Relaxed surfaces of Pd2Au (C2/c)

Miller indices refer to the conventional cell with roughly a = 8.5 Å, b = 4.9 Å, c = 5.5 Å, beta = 121.5°. A slab's termination, or an adsorbate's site, needn't be the most stable one. Unless it was free, the lattice is the bulk crystal's, which may come from another functional.

A (001) slab with O added as an adsorbate (Au12OPd24, net moment 3.7 μB), relaxed in r2SCAN with the first 18 atoms held:
37
Lattice="-7.2257 4.2081 0 -0.0633 -8.4163 0 0 0 21.2954" pbc="T T F"
Au -1.655 -6.991 5.855
Pd -4.067 -5.598 5.93
Pd -6.463 -4.194 5.937
Pd -1.625 -4.194 5.937
Au -4.042 -2.783 5.855
Pd -6.454 -1.39 5.93
Pd -1.616 -1.39 5.93
Pd -4.012 0.014 5.937
Au -6.43 1.425 5.855
Pd -0.817 -5.656 8.25
Au -3.237 -4.256 8.233
Pd -5.643 -2.843 8.233
Pd -0.805 -2.843 8.233
Pd -3.204 -1.447 8.25
Au -5.624 -0.047 8.233
Au -0.786 -0.047 8.233
Pd -3.193 1.365 8.233
Pd -5.592 2.761 8.25
Pd -4.001 -2.803 10.547
Pd -6.394 1.412 10.539
Pd -1.62 -7.007 10.577
Pd -4.013 -5.618 10.55
Au -6.432 -4.198 10.558
Au -1.578 -4.206 10.56
Pd -6.405 -1.407 10.56
Pd -1.569 -1.417 10.589
Au -3.989 0.003 10.582
Pd -3.204 -4.256 12.837
Pd -5.596 -2.853 12.857
Pd -0.782 -2.783 12.883
Au -3.187 -1.465 12.948
Pd -0.772 -0.071 12.855
Pd -5.546 -0.033 12.921
Pd -3.172 1.327 12.869
Au -5.536 2.79 12.915
Au -0.858 -5.809 12.982
O -7.2 0.004 13.991
